Relaxed structures from a DFT study of these cases:
- an O vacancy with added S near the interface of amorphous Al2O3 on amorphous InGaZnO4
- an O vacancy near the interface of amorphous Al2O3 on amorphous InGaZnO4

They can include metastable forms and reference structures, such as a clean host or a free molecule. Learned potentials proposed many of the starting structures, and made any amorphous part.

A periodic cell (Al52Ga20In20O157SZn20, charge +3, net moment 1 μB), relaxed in r2SCAN:
270
Lattice="11 0 0 0 11 0 0 0 25.6374" pbc="T T T"
O 7.603 9.488 0.209
O 0.214 9.856 0.203
In 2.765 3.91 0.485
O 5.864 7.175 0.598
Zn 3.527 0.537 0.697
S 9.223 5.939 0.742
Zn 6.614 10.937 0.828
In 3.792 7.615 1.046
O 1.522 7.833 0.976
O 5.82 3.204 1.126
Ga 5.787 5.293 1.101
O 3.922 5.46 1.28
In 9.366 9.221 1.268
In 0.569 6.097 1.406
Zn 10.991 2.953 1.455
O 9.104 3.523 1.493
O 0.192 1.013 1.584
O 3.044 2.176 1.646
O 3.347 9.803 1.601
Zn 1.464 9.723 1.843
O 5.574 0.366 2.328
O 1.109 4.296 2.296
Ga 5.866 2.157 2.585
O 8.767 10.746 2.591
O 6.457 5.593 2.892
O 9.484 7.855 2.864
Ga 10.399 0.423 3.129
O 4.4 7.763 3.094
Zn 8.488 6.123 3.16
Zn 8.86 3.045 3.424
Ga 2.932 2.069 3.47
O 1.055 6.718 3.542
O 0.45 9.835 3.5
In 4.35 9.937 3.515
O 7.273 2.058 3.74
O 4.671 2.746 3.902
Zn 5.039 4.777 4.038
O 2.963 0.382 4.138
Ga 1.374 4.82 4.068
Ga 10.818 8.074 4.062
O 9.335 4.702 4.234
Zn 2.929 7.142 4.236
O 10.125 1.727 4.332
In 7.601 0.021 4.413
In 6.093 7.434 4.372
O 6.168 9.504 4.437
O 1.79 2.983 4.532
O 3.215 5.246 4.593
Zn 1.682 10.24 5.034
O 7.946 6.959 5.132
O 3 8.829 5.131
Ga 5.683 2.447 5.574
O 6.191 4.237 5.579
Zn 0.121 2.769 5.689
O 8.971 10.209 5.79
O 0.808 4.872 5.894
O 10.815 8.131 5.853
In 8.314 5.005 5.999
O 6.648 0.993 6.059
O 5.087 6.816 6.131
In 2.76 4.02 6.407
O 4.103 2.305 6.602
In 8.766 8.276 6.716
Zn 0.32 6.472 6.804
O 0.996 10.717 6.778
In 3.921 8.27 6.97
Zn 2.734 0.884 7.133
O 9.703 2.542 7.131
In 9.942 0.414 7.185
O 1.464 2.514 7.235
Zn 5.662 5.377 7.382
O 9.45 6.279 7.418
O 4.196 10.359 7.369
O 1.855 7.55 7.613
O 7.443 4.453 7.82
O 7.009 8.806 7.796
Ga 0.897 9.143 7.791
In 6.359 10.834 7.77
O 3.991 4.504 8.046
O 8.331 0.372 8.533
O 10.17 8.96 8.451
In 8.016 2.568 8.571
Ga 4.34 2.692 8.559
O 6.007 1.892 8.662
In 0.203 3.074 8.818
O 3.278 1.139 9.118
Zn 8.539 5.548 9.05
O 4.202 8.278 9.102
O 10.843 1.001 9.303
O 5.916 6.083 9.28
O 1.941 9.69 9.319
Ga 3.854 10.175 9.281
Zn 2.247 7.586 9.61
O 9.426 3.853 9.676
In 6.317 8.142 9.661
O 5.637 10.398 9.928
Zn 1.555 0.473 9.986
O 1.638 3.921 10.028
Ga 9.979 7.979 10.057
O 8.308 7.119 10.206
Ga 4.639 5.247 10.287
O 4.47 3.379 10.394
O 0.454 6.952 10.356
In 9.292 0.229 10.521
Zn 5.959 1.375 10.582
O 7.879 1.779 10.707
O 3.15 6.35 10.776
Ga 2.804 2.978 11.177
O 9.75 9.373 11.287
O 2.045 1.376 11.587
In 1.165 5.367 11.605
In 9.121 3.065 11.736
O 3.408 9.316 11.78
O 5.382 5.851 11.991
Zn 7.484 6.379 11.962
Ga 4.218 7.467 11.961
O 5.923 8.383 11.972
O 5.132 1.206 12.278
O 10.947 3.694 12.29
Zn 5.053 10.285 12.304
O 10.053 1.028 12.467
O 8.094 4.676 12.474
O 2.799 4.191 12.557
Ga 0.86 1.204 12.955
Ga 9.808 8.908 13.084
O 8.309 7.759 13.242
Ga 2.296 9.101 13.271
Zn 4.346 4.853 13.414
O 0.551 8.255 13.381
O 3.246 7.332 13.487
O 0.602 5.602 13.648
Ga 5.93 2.006 13.681
O 7.796 2.199 13.747
Ga 6.694 8.43 13.804
O 1.489 10.722 13.839
O 5.86 3.816 14.011
O 6.259 10.188 14.041
Al 0.046 3.996 14.103
Al 7.717 4.083 14.094
O 0.798 2.382 14.324
O 9.509 9.987 14.54
Al 0.654 6.99 14.636
In 9.29 1.1 14.789
O 9.403 3.809 14.855
O 7.432 5.581 15.071
O 3.09 9.228 15.067
O 5.718 7.597 15.23
O 4.11 5.674 15.314
Al 3.634 7.501 15.302
O 5.329 1.444 15.373
O 10.199 7.254 15.575
Al 1.902 10.422 15.589
O 1.969 6.77 15.743
Al 6.181 10.917 15.654
O 3.039 3.366 15.772
Al 5.795 5.694 15.851
O 0.654 4.237 16.009
Al 2.437 5.026 16.042
Al 8.652 6.489 16.028
Al 9.806 8.994 16.009
Al 1.369 2.483 16.058
O 7.825 0.302 16.213
O 2.204 0.964 16.281
O 8.172 8.249 16.321
Al 4.574 2.751 16.387
O 0.44 9.661 16.354
O 10.495 1.872 16.508
Al 9.786 3.578 16.685
O 5.719 4.096 16.788
O 5.53 9.742 16.784
Al 6.508 8.21 16.928
O 8.06 2.813 17.231
O 8.941 5.163 17.196
O 3.957 7.653 17.258
O 6.644 6.375 17.39
Al 7.279 4.339 17.61
O 2.704 10.14 17.695
Al 7.884 1.151 17.766
O 2.484 5.189 17.815
Al 4.172 9.304 17.811
O 4.252 1.897 17.885
O 1.516 2.56 18.038
Al 2.601 1.016 18.117
Al 0.966 9.564 18.066
Al 2.723 6.856 18.282
O 10.306 3.519 18.532
O 1.357 7.917 18.546
O 6.474 0.512 18.644
Al 10.864 1.779 18.629
O 10.184 9.074 18.572
Al 1.175 4.27 18.662
O 6.774 8.49 18.702
O 0.846 0.195 18.826
O 9.296 0.815 18.771
O 0.144 5.707 19.04
Al 7.227 6.785 19.139
O 7.502 4.696 19.34
Al 9.459 5.024 19.307
Al 10.701 7.429 19.289
Al 5.067 1.46 19.41
O 8.959 6.813 19.375
O 4.565 9.325 19.592
Al 9.475 10.292 19.643
Al 6.393 9.944 19.768
O 3.342 0.832 19.87
O 3.501 6.706 19.875
O 1.975 4.175 20.302
O 5.968 6.354 20.323
O 5.946 2.767 20.362
O 0.443 1.916 20.462
O 7.998 10.143 20.516
Al 0.961 0.193 20.709
Al 6.132 4.587 20.709
Al 4.861 7.739 20.652
O 2.04 9.736 20.829
O 5.572 0.297 20.89
Al 3.741 10.396 20.938
Al 3.01 5.437 20.992
O 0.118 7.481 21.031
O 9.719 4.75 21.099
O 10.44 10.342 21.077
O 6.22 8.719 21.42
Al 1.359 2.982 21.465
O 4.409 4.512 21.601
Al 6.537 1.637 21.662
Al 1.711 8.163 21.744
Al 0.138 5.772 21.888
O 3.665 8.295 21.928
O 8.22 2.136 22.149
O 1.922 6.324 22.056
Al 7.631 9.478 22.105
O 7.137 4.694 22.243
Al 8.739 3.875 22.268
O 0.999 0.415 22.54
O 2.728 2.368 22.468
O 0.64 4.067 22.608
Al 10.633 10.177 22.843
O 3.86 10.866 22.769
Al 4.172 3.28 22.852
O 9.117 9.001 22.988
O 7.112 0.001 23.054
O 5.6 2.22 23.069
Al 2.467 0.805 23.309
O 0.824 8.829 23.316
O 10.343 6.131 23.421
O 5.009 6.403 23.528
Al 4.287 7.947 23.522
Al 6.546 5.691 23.598
Al 8.401 1.181 23.689
Al 5.382 10.829 23.68
Al 9.316 7.431 23.807
O 9.314 3.759 23.969
O 7.578 7.099 23.96
O 9.925 0.397 24.109
O 5.532 9.111 24.141
Al 0.096 4.161 24.259
O 4.127 3.4 24.619
O 3.086 8.243 24.74
O 2.079 0.474 24.976
O 7.526 1.942 25.05
Al 5.711 2.553 25.006
O 6.697 4.607 25.037
Al 1.401 8.687 24.981
Al 6.697 8.178 25.098
O 5.199 0.742 25.213
O 0.393 2.605 25.176
O 1.236 5.081 25.295
Al 0.322 0.782 25.386
Ga 8.276 3.628 25.512
O 9.552 7.493 25.634

A periodic cell (Al52Ga20In20O157SZn20, charge +1, net moment 1 μB), relaxed in r2SCAN:
270
Lattice="11 0 0 0 11 0 0 0 25.6374" pbc="T T T"
O 7.623 9.418 0.225
O 0.379 10.026 0.237
In 2.594 3.969 0.438
O 5.807 7.102 0.621
Zn 6.787 0.065 0.727
Zn 3.533 0.618 0.668
In 3.698 7.558 1.031
S 8.848 5.497 1.08
O 1.54 7.863 1.149
In 9.492 9.189 1.094
O 5.862 3.217 1.153
Ga 5.714 5.253 1.158
O 3.857 5.411 1.269
In 0.244 6.274 1.363
Zn 0.002 3.011 1.531
O 3.441 9.874 1.538
O 3.065 2.263 1.636
O 9.046 3.063 1.573
O 0.28 1.101 1.675
Zn 1.564 9.774 1.833
O 0.978 4.473 2.258
O 5.813 0.319 2.371
O 8.845 10.666 2.509
Ga 5.89 2.146 2.595
O 9.724 7.698 2.628
O 6.347 5.556 2.968
Ga 10.428 0.38 3.128
O 4.35 7.753 3.054
Zn 8.495 6.012 3.299
Ga 2.908 2.081 3.442
O 0.504 9.836 3.503
In 4.36 9.92 3.453
Zn 8.905 2.931 3.556
O 1.083 6.742 3.636
O 7.269 2.055 3.795
O 4.67 2.693 3.906
Ga 1.376 4.881 4.031
Ga 10.85 8.098 4.02
O 2.972 0.383 4.079
Zn 5.01 4.704 4.099
Zn 2.917 7.158 4.223
In 7.491 10.938 4.229
In 6.039 7.346 4.334
O 1.725 3.018 4.442
O 9.398 4.568 4.359
O 6.117 9.406 4.43
O 10.131 1.526 4.523
O 3.22 5.239 4.609
Zn 1.718 10.267 5.048
O 7.95 6.88 5.055
O 3.018 8.851 5.119
Ga 5.689 2.396 5.579
O 6.206 4.18 5.615
O 8.854 10.113 5.62
Zn 0.116 2.937 5.671
O 10.733 8.132 5.809
O 0.844 4.913 5.903
O 6.614 0.896 5.981
In 8.304 4.933 6.072
O 5.086 6.815 6.145
In 2.772 4.042 6.406
O 4.097 2.31 6.597
In 9.829 0.548 6.731
In 8.747 8.255 6.691
O 0.905 10.754 6.741
Zn 0.308 6.52 6.782
In 3.905 8.289 6.951
Zn 2.708 0.917 7.144
O 9.675 2.659 7.063
O 1.458 2.539 7.203
O 4.17 10.388 7.337
Zn 5.647 5.394 7.418
O 9.428 6.268 7.415
O 1.807 7.633 7.6
In 6.387 10.822 7.732
O 7.023 8.796 7.796
Ga 0.843 9.236 7.841
O 7.412 4.447 7.891
O 3.984 4.503 8.048
O 8.433 0.409 8.349
O 10.139 8.918 8.478
O 6.031 1.881 8.631
In 8.049 2.561 8.572
Ga 4.369 2.708 8.563
In 0.232 3.077 8.82
O 3.302 1.162 9.119
Zn 8.541 5.537 9.079
O 4.196 8.307 9.072
Ga 3.863 10.195 9.238
O 5.907 6.111 9.299
O 1.939 9.736 9.326
O 10.917 1.072 9.376
Zn 2.243 7.58 9.586
O 9.451 3.842 9.678
In 6.304 8.15 9.664
O 5.666 10.401 9.868
Zn 1.603 0.51 10.04
O 1.684 3.904 10.028
Ga 9.984 7.931 10.068
O 8.305 7.1 10.228
Ga 4.67 5.267 10.342
In 9.358 0.175 10.378
O 4.517 3.395 10.4
O 0.465 6.919 10.37
Zn 5.999 1.335 10.558
O 7.93 1.697 10.653
O 3.173 6.375 10.774
Ga 2.854 2.99 11.21
O 9.752 9.358 11.266
O 2.134 1.371 11.645
In 1.195 5.329 11.612
In 9.149 2.999 11.727
O 3.387 9.336 11.792
O 5.408 5.902 12.025
Zn 7.484 6.339 11.967
Ga 4.214 7.485 11.966
O 5.899 8.448 11.969
O 5.163 1.21 12.259
O 10.975 3.634 12.287
Zn 5.017 10.304 12.334
O 8.106 4.625 12.445
O 10.065 0.989 12.465
O 2.802 4.188 12.579
Ga 0.865 1.225 12.941
Ga 9.796 8.92 13.066
O 8.298 7.763 13.228
Ga 2.278 9.107 13.278
Zn 4.346 4.859 13.425
O 0.535 8.258 13.384
O 3.236 7.347 13.492
O 0.553 5.595 13.634
Ga 5.936 2.006 13.681
O 7.803 2.178 13.732
Ga 6.681 8.438 13.78
O 1.474 10.728 13.847
O 5.869 3.808 14.019
Al 0.043 3.974 14.085
Al 7.722 4.072 14.073
O 6.25 10.194 14.053
O 0.776 2.357 14.35
O 9.505 9.979 14.537
Al 0.638 6.977 14.624
In 9.313 1.096 14.768
O 9.402 3.787 14.853
O 7.439 5.583 15.049
O 3.078 9.232 15.079
O 5.72 7.605 15.223
O 4.111 5.684 15.326
Al 3.622 7.505 15.304
O 5.328 1.444 15.376
O 10.193 7.248 15.576
Al 1.89 10.428 15.59
O 1.959 6.762 15.726
Al 6.185 10.921 15.662
O 3.04 3.366 15.778
Al 5.803 5.698 15.835
O 0.655 4.234 16.01
Al 2.437 5.028 16.044
Al 8.642 6.49 16.03
Al 9.808 8.989 16
Al 1.37 2.483 16.068
O 7.832 0.302 16.21
O 2.207 0.963 16.292
O 8.175 8.255 16.326
Al 4.577 2.754 16.388
O 0.433 9.665 16.366
O 10.494 1.863 16.523
Al 9.783 3.568 16.68
O 5.718 4.104 16.784
O 5.524 9.747 16.789
Al 6.508 8.219 16.922
O 8.051 2.805 17.233
O 8.927 5.152 17.184
O 3.951 7.657 17.264
O 6.648 6.388 17.373
Al 7.274 4.33 17.61
O 2.708 10.141 17.711
Al 7.888 1.144 17.766
O 2.494 5.194 17.817
Al 4.175 9.303 17.829
O 4.255 1.906 17.892
O 1.521 2.569 18.041
Al 2.603 1.016 18.127
Al 0.967 9.564 18.08
Al 2.727 6.858 18.3
O 10.299 3.513 18.517
O 1.361 7.917 18.545
O 6.472 0.517 18.643
Al 10.863 1.781 18.623
O 10.194 9.078 18.601
Al 1.163 4.285 18.65
O 6.775 8.503 18.699
O 0.85 0.203 18.825
O 9.296 0.812 18.773
O 0.126 5.714 18.977
Al 7.224 6.795 19.132
O 7.486 4.705 19.329
Al 9.458 5.026 19.282
Al 10.703 7.423 19.306
Al 5.07 1.468 19.421
O 8.951 6.81 19.366
O 4.572 9.326 19.612
Al 9.48 10.298 19.661
Al 6.394 9.953 19.78
O 3.348 0.827 19.873
O 3.493 6.725 19.898
O 1.943 4.213 20.307
O 5.966 6.377 20.314
O 0.445 1.925 20.449
O 5.931 2.791 20.371
O 7.997 10.151 20.52
Al 0.968 0.204 20.713
Al 6.135 4.615 20.718
Al 4.862 7.746 20.701
O 2.035 9.735 20.824
O 5.58 0.319 20.894
Al 2.989 5.461 21.013
O 0.108 7.461 21.035
Al 3.734 10.39 20.956
O 9.741 4.699 21.055
O 10.436 10.383 21.094
O 6.223 8.736 21.448
Al 1.345 2.996 21.459
O 4.409 4.561 21.61
Al 6.508 1.669 21.688
Al 1.676 8.16 21.764
Al 0.139 5.763 21.857
O 3.658 8.308 21.959
O 1.923 6.316 22.108
Al 7.642 9.497 22.114
O 8.2 2.142 22.161
O 7.18 4.75 22.218
Al 8.756 3.889 22.276
O 2.754 2.396 22.399
O 1.024 0.446 22.534
O 0.622 4.044 22.627
O 3.878 10.884 22.779
Al 4.154 3.335 22.863
Al 10.651 10.2 22.859
O 9.11 9 22.976
O 5.598 2.308 23.08
O 7.092 10.994 23.091
Al 2.495 0.862 23.287
O 0.817 8.855 23.285
O 10.225 6.007 23.352
O 5.108 6.469 23.514
Al 6.615 5.692 23.628
Al 4.2 7.918 23.581
Al 8.414 1.192 23.698
Al 5.368 10.79 23.74
Al 9.427 7.452 23.845
O 9.265 3.683 24.006
O 9.949 0.427 24.127
O 7.693 7.051 24.157
O 5.446 9.085 24.242
Al 0.011 4.253 24.25
O 4.037 3.423 24.627
O 2.903 8.077 24.733
O 6.606 4.449 24.928
O 2.139 0.727 24.961
Al 5.68 2.64 24.986
Al 1.122 8.473 25.03
O 7.518 1.849 25.105
O 5.21 0.786 25.219
O 0.406 2.72 25.244
Al 6.656 8.131 25.152
O 1.075 5.232 25.306
O 10.338 7.784 25.337
Al 0.4 0.872 25.433
Ga 8.227 3.557 25.575

A periodic cell (Al52Ga20In20O157SZn20), relaxed in r2SCAN:
270
Lattice="11 0 0 0 11 0 0 0 25.6374" pbc="T T T"
S 9.65 6.96 0.137
Ga 8.31 3.731 0.174
O 7.631 9.595 0.194
O 0.104 9.797 0.283
In 2.972 4.015 0.525
O 5.887 7.315 0.574
Zn 6.792 0.228 0.702
Zn 3.563 0.59 0.663
O 1.708 7.949 0.945
In 3.862 7.745 1.039
O 5.676 3.269 1.144
In 0.662 6.21 1.213
O 7.788 5.082 1.326
Ga 5.967 5.461 1.268
O 4.051 5.581 1.286
In 9.276 9.062 1.341
Zn 0.351 2.832 1.486
O 9.437 2.97 1.475
O 2.954 2.203 1.625
O 3.329 9.949 1.642
O 0.43 0.864 1.705
Zn 1.442 9.749 1.909
O 1.147 4.447 2.223
O 5.693 0.397 2.304
Ga 5.871 2.207 2.575
O 8.785 10.696 2.603
Zn 8.384 5.898 2.998
O 9.275 7.692 3.004
Ga 10.401 0.377 3.144
O 4.373 7.908 3.11
O 6.273 5.841 3.184
Zn 8.947 2.99 3.336
Ga 2.909 2.075 3.465
O 1.013 6.777 3.499
O 0.368 9.735 3.543
In 4.373 10.034 3.503
O 7.272 2.133 3.751
O 4.642 2.761 3.896
Ga 1.337 4.907 4.017
Ga 10.685 7.991 4.102
O 2.932 0.413 4.202
Zn 4.969 4.83 4.157
Zn 2.895 7.222 4.173
O 9.286 4.648 4.257
In 7.593 0.068 4.381
O 10.098 1.592 4.447
O 1.718 3.037 4.435
In 6.1 7.527 4.475
O 6.125 9.594 4.538
O 3.146 5.312 4.605
Zn 1.621 10.2 5.018
O 2.951 8.841 5.186
O 7.872 6.997 5.395
Ga 5.674 2.461 5.562
Zn 0.073 2.863 5.636
O 6.148 4.237 5.641
O 8.906 10.187 5.797
O 0.768 4.9 5.855
O 10.794 8.128 5.898
In 8.287 5.025 6.021
O 6.673 1.038 6.066
O 5.021 6.834 6.168
In 2.725 4.042 6.371
O 4.072 2.314 6.569
Zn 0.32 6.47 6.846
In 8.763 8.283 6.81
O 0.953 10.731 6.772
In 9.908 0.5 7.034
In 3.862 8.281 6.996
Zn 2.713 0.896 7.072
O 9.683 2.613 7.113
O 1.431 2.535 7.177
Zn 5.628 5.398 7.402
O 4.2 10.386 7.361
O 9.497 6.248 7.502
O 1.816 7.564 7.665
Ga 0.851 9.163 7.796
In 6.353 10.859 7.757
O 7.426 4.471 7.857
O 7.017 8.86 7.895
O 3.938 4.506 8.022
O 8.347 0.415 8.476
Ga 4.311 2.715 8.529
O 10.148 8.958 8.511
In 8.001 2.586 8.56
O 5.983 1.911 8.65
In 0.199 3.094 8.785
O 3.243 1.176 9.078
Zn 8.54 5.537 9.079
O 4.185 8.325 9.117
O 10.832 1.039 9.29
O 5.881 6.099 9.296
O 1.924 9.725 9.31
Ga 3.837 10.217 9.256
O 9.431 3.839 9.686
Zn 2.23 7.623 9.652
In 6.277 8.139 9.69
Zn 1.537 0.513 9.955
O 1.643 3.904 10.014
O 5.581 10.46 9.981
Ga 9.964 7.95 10.092
O 8.292 7.102 10.241
Ga 4.644 5.257 10.334
O 4.474 3.387 10.386
O 0.45 6.955 10.42
In 9.292 0.211 10.457
Zn 5.935 1.439 10.584
O 7.877 1.757 10.703
O 3.151 6.359 10.788
Ga 2.809 2.976 11.188
O 9.73 9.375 11.295
O 2.068 1.353 11.578
In 1.187 5.336 11.611
In 9.147 3.041 11.716
O 3.38 9.3 11.795
O 5.39 5.881 12.022
Zn 7.468 6.345 11.972
Ga 4.205 7.465 11.977
O 5.901 8.419 11.966
Zn 5.042 10.308 12.212
O 5.106 1.232 12.289
O 10.978 3.638 12.28
O 10.058 1 12.469
O 8.097 4.637 12.456
O 2.782 4.162 12.571
Ga 0.869 1.202 12.937
Ga 9.798 8.908 13.089
O 8.297 7.758 13.24
Ga 2.287 9.091 13.286
Zn 4.328 4.831 13.418
O 0.54 8.254 13.403
O 3.228 7.32 13.501
O 0.549 5.596 13.636
Ga 5.916 2.002 13.698
O 7.782 2.17 13.749
Ga 6.679 8.445 13.777
O 1.503 10.723 13.845
O 5.865 3.81 14.026
O 6.263 10.202 14.029
Al 0.07 3.962 14.075
Al 7.726 4.054 14.073
O 0.833 2.358 14.326
Al 0.643 6.968 14.639
O 9.524 9.977 14.553
In 9.301 1.09 14.766
O 9.422 3.752 14.83
O 7.458 5.566 15.04
O 3.093 9.213 15.082
O 5.721 7.588 15.206
O 4.117 5.668 15.326
Al 3.628 7.484 15.308
O 5.332 1.434 15.396
O 10.203 7.246 15.598
Al 1.921 10.425 15.591
Al 6.191 10.907 15.647
O 1.966 6.744 15.738
O 3.064 3.357 15.784
Al 5.816 5.676 15.812
O 0.677 4.217 15.992
Al 8.64 6.491 16.031
Al 9.824 8.991 16.03
Al 1.4 2.469 16.054
Al 2.453 5.013 16.054
O 7.835 0.284 16.202
O 2.251 0.96 16.288
O 8.177 8.259 16.302
Al 4.591 2.741 16.413
O 0.464 9.661 16.351
O 10.525 1.841 16.493
Al 9.814 3.551 16.652
O 5.735 4.093 16.777
O 5.528 9.726 16.762
Al 6.516 8.205 16.905
O 8.071 2.784 17.205
O 8.95 5.131 17.154
O 6.682 6.378 17.336
O 3.961 7.63 17.272
Al 7.299 4.312 17.58
O 2.726 10.136 17.697
Al 7.887 1.129 17.755
O 2.52 5.167 17.829
Al 4.185 9.285 17.81
O 4.282 1.913 17.927
O 1.548 2.554 18.038
Al 2.635 1.011 18.137
Al 0.992 9.559 18.062
Al 2.736 6.834 18.317
O 10.33 3.494 18.465
O 1.381 7.916 18.53
O 10.192 9.064 18.534
O 6.476 0.49 18.623
Al 10.877 1.763 18.597
O 9.308 0.792 18.743
Al 1.178 4.265 18.658
O 6.788 8.483 18.674
O 0.861 0.189 18.805
O 0.147 5.712 18.905
Al 7.241 6.771 19.108
Al 9.482 5.001 19.229
O 7.515 4.706 19.287
O 8.972 6.797 19.334
Al 10.717 7.41 19.262
Al 5.107 1.441 19.457
O 4.574 9.309 19.579
Al 9.471 10.268 19.623
Al 6.394 9.926 19.767
O 3.375 0.799 19.882
O 3.47 6.692 19.932
O 5.949 6.337 20.247
O 0.444 1.904 20.42
O 6.037 2.759 20.364
O 1.904 4.213 20.356
O 7.998 10.154 20.496
Al 0.941 0.187 20.695
Al 6.208 4.585 20.697
Al 4.872 7.717 20.659
O 1.998 9.729 20.808
O 5.632 0.3 20.904
O 9.841 4.599 20.929
O 0.139 7.458 20.989
Al 3.713 10.335 20.958
Al 3.005 5.429 21.073
O 10.425 10.338 21.056
O 6.242 8.713 21.375
Al 1.286 2.968 21.478
O 4.42 4.455 21.585
Al 6.687 1.663 21.684
Al 0.125 5.731 21.77
Al 1.671 8.149 21.755
O 3.666 8.391 21.878
O 1.894 6.297 22.134
Al 7.587 9.563 22.116
O 7.228 4.85 22.165
O 8.283 2.358 22.282
Al 8.915 4.196 22.429
O 0.946 0.443 22.514
O 2.66 2.35 22.487
O 0.532 4.004 22.656
O 3.829 10.906 22.749
Al 4.161 3.201 22.809
Al 10.592 10.186 22.837
O 9.798 5.956 22.936
O 9.082 9.029 22.939
O 7.198 0.154 22.998
O 5.569 2.113 23.023
Al 2.402 0.76 23.327
O 0.824 8.861 23.316
O 5 6.513 23.351
Al 4.368 8.1 23.462
Al 5.402 0.074 23.601
Al 6.497 5.708 23.561
Al 9.21 7.396 23.608
Al 8.482 1.372 23.776
O 7.49 7.171 23.945
O 5.634 9.283 24.012
O 9.926 0.402 24.139
O 9.41 3.707 24.235
Al 0.22 3.803 24.353
O 4.095 3.393 24.551
O 6.626 4.393 24.739
O 3.2 8.383 24.695
O 2.02 0.026 24.924
Al 5.768 2.742 25
Al 1.564 9.018 24.963
Al 6.71 8.324 25.069
O 5.164 0.857 25.196
O 7.527 1.925 25.204
O 0.678 2.317 25.164
O 1.256 4.917 25.264
Al 0.29 0.591 25.476
